Relaxed structures from a DFT study of the aqueous cleavage of the Hf-O bond of Hf(OH)3-OAl(OH)2(H2O) (a cluster model of doped or mixed HfO2) by HF with H3O⁺; 3 further explicit waters, its parts already together

They can include metastable forms and fragments. Learned potentials proposed many of the starting structures.

The reactants' complex (1 Al, 1 F, 17 H, 1 Hf and 11 O atoms, charge +1, singlet), relaxed in B3LYP-D4 in a continuum of water:
31
pbc="F F F"
O 1.878 -2.152 -0.177
Al 2.144 -0.735 -1.191
O 3.205 -1.063 -2.524
O 2.465 0.753 -0.274
O 0.42 -0.417 -1.676
Hf -1.319 -0.018 -0.426
O -2.561 0.364 1.189
O 0.156 0.999 0.963
O -1.213 1.995 -1.283
F -1.715 0.401 3.394
O -0.64 -1.871 0.467
O -2.675 -0.616 -1.652
O 1.214 2.862 -1.521
O -0.971 -2.188 3.059
H 2.514 -2.384 0.513
H 3.542 -0.321 -3.045
H 3.324 0.895 0.149
H -1.695 2.158 -2.11
H -2.139 0.412 2.405
H 0.116 0.777 1.908
H -0.277 2.395 -1.384
H 1.762 2.169 -1.07
H 0.335 -2.091 0.292
H 1.116 0.965 0.667
H -0.806 -2.024 1.449
H 0.269 -0.187 -2.606
H -3.38 -0.842 -2.267
H 1.391 3.686 -1.041
H -3.502 0.137 1.152
H -1.704 -2.775 3.302
H -1.255 -1.288 3.338

The products' complex (1 Al, 1 F, 17 H, 1 Hf and 11 O atoms, charge +1, singlet), relaxed in B3LYP-D4 in a continuum of water:
31
pbc="F F F"
O -1.332 -1.457 -0.869
Al -2.65 -0.3 -0.516
O -4.24 -0.922 -0.874
O -2.312 0.148 1.163
O -2.408 1.207 -1.433
Hf 1.411 1.586 0.016
O 3.06 0.29 0.62
O 0.236 0.371 1.42
O -0.444 2.498 -0.591
F 2.42 2.201 -1.574
O 0.82 -0.07 -1.358
O 1.857 3.006 1.246
O 0.294 -2.313 1.097
O 2.905 -2.263 0.401
H -1.498 -2.118 -1.556
H -4.493 -1.777 -0.501
H -2.858 0.836 1.568
H -0.76 3.313 -0.171
H 3.569 0.493 1.421
H 0.426 -0.602 1.454
H -1.272 1.975 -0.983
H -0.386 -2.141 0.391
H -0.007 -0.641 -1.212
H -0.784 0.398 1.364
H 0.977 -0.01 -2.312
H -2.488 1.196 -2.397
H 2.055 3.728 1.848
H -0.11 -2.918 1.736
H 3.029 -0.729 0.511
H 1.947 -2.417 0.602
H 3.036 -2.568 -0.51

An intermediate (1 Al, 1 F, 17 H, 1 Hf and 11 O atoms, charge +1, singlet), relaxed in B3LYP-D4 in a continuum of water:
31
pbc="F F F"
O 1.276 0.633 -1.713
Al 0.133 1.812 -1.07
O 1.023 3.264 -0.64
O -1.32 2.003 -2.032
O -0.511 1.037 0.434
Hf -0.232 -0.84 1.513
O 0.173 -2.495 2.437
O 1.166 -1.376 -0.131
O -1.729 -1.696 0.172
F -1.644 -0.153 2.721
O 1.428 0.248 2.39
O -0.239 -3.488 -1.238
O -2.963 -0.068 -1.455
O 2.315 2.539 1.627
H 2.163 0.936 -1.95
H 0.538 4.094 -0.54
H -1.259 2.314 -2.946
H -2.205 -1.066 -0.467
H -1.188 1.573 0.876
H 0.871 -2.176 -0.625
H -1.37 -2.441 -0.375
H -3.243 -0.507 -2.272
H 2.181 3.216 2.308
H 1.294 -0.63 -0.816
H 1.764 1.168 2.087
H -0.353 -3.574 -2.198
H -0.115 -4.393 -0.911
H -2.385 0.692 -1.742
H 0.445 -3.309 2.871
H 2.139 -0.201 2.872
H 1.847 2.88 0.814

An intermediate (1 Al, 1 F, 17 H, 1 Hf and 11 O atoms, charge +1, singlet), relaxed in B3LYP-D4 in a continuum of water:
31
pbc="F F F"
O 0.657 -1.886 1.094
Al -0.902 -1.488 1.897
O -1.85 -2.919 2.252
O -0.671 -0.578 3.394
O -1.622 -0.372 0.744
Hf -1.127 0.87 -0.628
O -0.042 2.158 -2.182
O 0.995 0.359 -0.2
O -1.059 -0.695 -2.164
F -2.835 1.562 -1.355
O -0.911 2.529 0.752
O -0.149 1.994 3.126
O 2.388 1.017 -2.457
O 0.063 -2.87 -1.348
H 1.342 -2.348 1.597
H -1.961 -3.571 1.547
H -0.329 -1.028 4.178
H -0.778 -0.468 -3.065
H -0.512 2.447 -2.981
H 1.662 0.427 -0.922
H -0.606 -1.576 -1.906
H 3.199 1.549 -2.421
H 0.873 -3.089 -1.833
H 1.075 -0.526 0.273
H -0.582 2.345 1.713
H 0.807 2.119 3.225
H -0.308 1.01 3.269
H 2.531 0.373 -3.169
H 0.863 1.857 -2.459
H -0.574 3.393 0.467
H 0.361 -2.595 -0.437
